Relaxed structures: Pbca HfO2(010) on P41212 SiO2(001)

1 cell of HfO2(010) on 1 of SiO2(001), with [100] along [100]; the film is strained by −1.7% and −5.0% in the plane and +3.0% along its normal. The learned potential PET-MAD placed the film on the substrate, for up to three pairs of terminations. DFT then relaxed up to 6 Å on each side of the interface, with the rest of the substrate held and the rest of the film rigid, and the same atoms of each slab alone.

The interface (16 Hf, 54 O and 11 Si atoms), relaxed in r2SCAN+rVV10:
81
Lattice="4.9536 0 0 0 4.9536 0 0 0 51.84" pbc="T T F"
O 4.165 1.311 6.654
Si 0.475 0.944 7.399
O 1.103 4.433 7.566
O 1.343 1.916 8.335
Si 1.529 3.457 8.785
O 3.064 3.668 9.222
O 0.587 3.775 10.064
Si 4 3.99 10.497
O 3.791 0.576 10.935
O 3.651 3.046 11.755
Si 3.441 1.513 12.205
O 1.908 1.302 12.655
O 4.385 1.174 13.469
Si 0.964 0.964 13.919
O 1.174 4.385 14.369
O 1.302 1.908 15.183
Si 1.513 3.441 15.633
O 3.046 3.651 16.082
O 0.569 3.779 16.896
Si 3.989 3.989 17.346
O 3.779 0.569 17.796
O 3.651 3.046 18.61
Si 3.441 1.513 19.06
O 1.902 1.313 19.503
O 4.38 1.158 20.324
Si 0.964 0.958 20.768
O 1.193 4.374 21.203
O 1.293 1.902 22.034
Si 1.588 3.427 22.45
O 3.157 3.597 22.802
O 0.697 3.85 23.755
Si 4.055 4.032 24.074
O 3.771 0.559 24.57
O 3.659 3.136 25.384
O 1.191 1.833 25.558
Hf 4.347 1.352 26.305
Hf 1.827 3.424 26.486
O 0.55 4.825 27.312
O 3.059 0.006 27.404
O 3.054 2.403 27.76
O 0.57 2.46 27.918
Hf 1.801 1.014 28.781
Hf 4.26 3.828 28.811
O 4.89 0.594 29.73
O 2.382 4.214 29.731
O 2.408 1.742 30.585
O 4.855 3.082 30.631
Hf 4.269 1.322 31.541
Hf 1.795 3.484 31.543
O 3.061 4.837 32.52
O 0.586 4.925 32.519
O 0.572 2.359 32.956
O 3.051 2.449 32.956
Hf 1.842 1.01 33.935
Hf 4.318 3.801 33.932
O 3.705 0.586 34.876
O 1.229 4.217 34.871
O 1.228 1.741 35.738
O 3.704 3.064 35.734
Hf 4.317 1.326 36.676
Hf 1.844 3.488 36.674
O 0.571 4.837 37.652
O 3.05 4.927 37.653
O 0.587 2.45 38.089
O 3.063 2.361 38.09
Hf 1.795 1.009 39.065
Hf 4.271 3.8 39.068
O 4.891 0.589 40.017
O 2.412 4.219 40.016
O 2.427 1.749 40.87
O 4.904 3.062 40.873
Hf 4.284 1.363 41.823
Hf 1.806 3.447 41.824
O 0.539 4.882 42.749
O 3.014 4.882 42.75
O 0.616 2.318 43.278
O 3.093 2.492 43.276
Hf 1.911 0.884 44.189
Hf 4.388 3.926 44.188
O 3.59 0.512 45.175
O 1.113 4.297 45.174

The strained slab of Pbca HfO2(010) alone (16 Hf and 32 O atoms), relaxed in r2SCAN+rVV10:
48
Lattice="4.9536 0 0 0 4.9536 0 0 0 33.6" pbc="T T F"
O 1.137 1.784 6.963
O 3.615 3.018 6.963
Hf 4.378 1.442 7.914
Hf 1.901 3.359 7.914
O 3.083 0.015 8.843
O 0.606 4.787 8.843
O 0.53 2.401 9.358
O 3.007 2.4 9.359
Hf 1.799 0.971 10.285
Hf 4.276 3.83 10.286
O 4.887 0.585 11.23
O 2.411 4.218 11.232
O 2.396 1.734 12.099
O 4.873 3.068 12.1
Hf 4.266 1.32 13.036
Hf 1.792 3.481 13.038
O 3.058 4.835 14.015
O 0.583 4.923 14.014
O 0.569 2.357 14.45
O 3.048 2.446 14.451
Hf 1.839 1.008 15.43
Hf 4.315 3.799 15.427
O 3.702 0.583 16.371
O 1.226 4.215 16.366
O 1.225 1.738 17.233
O 3.701 3.061 17.229
Hf 4.314 1.323 18.171
Hf 1.841 3.485 18.169
O 0.568 4.834 19.147
O 3.047 4.925 19.148
O 0.584 2.447 19.584
O 3.06 2.359 19.584
Hf 1.792 1.006 20.56
Hf 4.268 3.798 20.562
O 4.888 0.587 21.512
O 2.409 4.216 21.511
O 2.424 1.747 22.365
O 4.901 3.06 22.368
Hf 4.28 1.36 23.317
Hf 1.803 3.445 23.318
O 0.536 4.879 24.244
O 3.011 4.88 24.245
O 0.613 2.315 24.772
O 3.09 2.489 24.77
Hf 1.908 0.882 25.684
Hf 4.385 3.924 25.683
O 3.587 0.509 26.67
O 1.11 4.294 26.669

The interface (16 Hf, 54 O and 11 Si atoms), relaxed in r2SCAN+rVV10:
81
Lattice="4.9536 0 0 0 4.9536 0 0 0 53.76" pbc="T T F"
O 3.043 1.301 7.372
Si 1.907 0.943 8.297
O 1.261 4.457 8.597
O 1.221 1.936 9.369
Si 1.504 3.454 9.844
O 3.039 3.633 10.316
O 0.56 3.786 11.104
Si 3.986 3.989 11.572
O 3.769 0.571 12.015
O 3.651 3.046 12.836
Si 3.441 1.513 13.286
O 1.908 1.302 13.736
O 4.385 1.174 14.55
Si 0.964 0.964 15
O 1.174 4.385 15.45
O 1.302 1.908 16.264
Si 1.513 3.441 16.714
O 3.046 3.651 17.164
O 0.569 3.779 17.978
Si 3.989 3.989 18.427
O 3.779 0.569 18.877
O 3.651 3.046 19.691
Si 3.441 1.513 20.141
O 1.906 1.269 20.576
O 4.386 1.206 21.414
Si 0.966 0.97 21.855
O 1.116 4.392 22.334
O 1.377 1.919 23.091
Si 1.554 3.449 23.561
O 3.083 3.785 23.964
O 0.625 3.668 24.884
Si 4.005 3.441 25.248
O 3.741 1.967 25.779
O 3.623 4.351 26.55
O 1.166 0.68 26.751
Hf 4.332 1.167 27.497
Hf 1.817 4.054 27.685
O 0.539 2.651 28.503
O 3.05 2.518 28.603
O 3.048 0.12 28.952
O 0.565 0.062 29.12
Hf 1.794 1.51 29.978
Hf 4.253 3.648 30.007
O 4.886 1.932 30.928
O 2.374 3.266 30.926
O 2.403 0.783 31.782
O 4.848 4.397 31.829
Hf 4.266 1.202 32.74
Hf 1.785 3.994 32.738
O 0.578 2.555 33.717
O 3.056 2.643 33.717
O 3.042 0.077 34.153
O 0.568 0.166 34.153
Hf 1.835 1.519 35.129
Hf 4.312 3.682 35.132
O 3.7 1.935 36.068
O 1.222 3.257 36.073
O 1.221 0.781 36.931
O 3.699 4.412 36.935
Hf 4.314 1.206 37.871
Hf 1.834 3.997 37.873
O 0.567 2.645 38.85
O 3.042 2.554 38.849
O 0.58 0.079 39.287
O 3.057 0.168 39.286
Hf 1.788 1.518 40.265
Hf 4.265 3.68 40.263
O 4.883 1.937 41.213
O 2.408 3.261 41.214
O 2.42 0.78 42.07
O 4.898 4.421 42.068
Hf 4.277 1.165 43.021
Hf 1.8 4.034 43.02
O 0.531 2.6 43.947
O 3.009 2.6 43.946
O 3.087 0.036 44.475
O 0.61 0.21 44.473
Hf 1.905 1.644 45.385
Hf 4.381 3.556 45.386
O 3.584 2.014 46.371
O 1.107 3.183 46.372
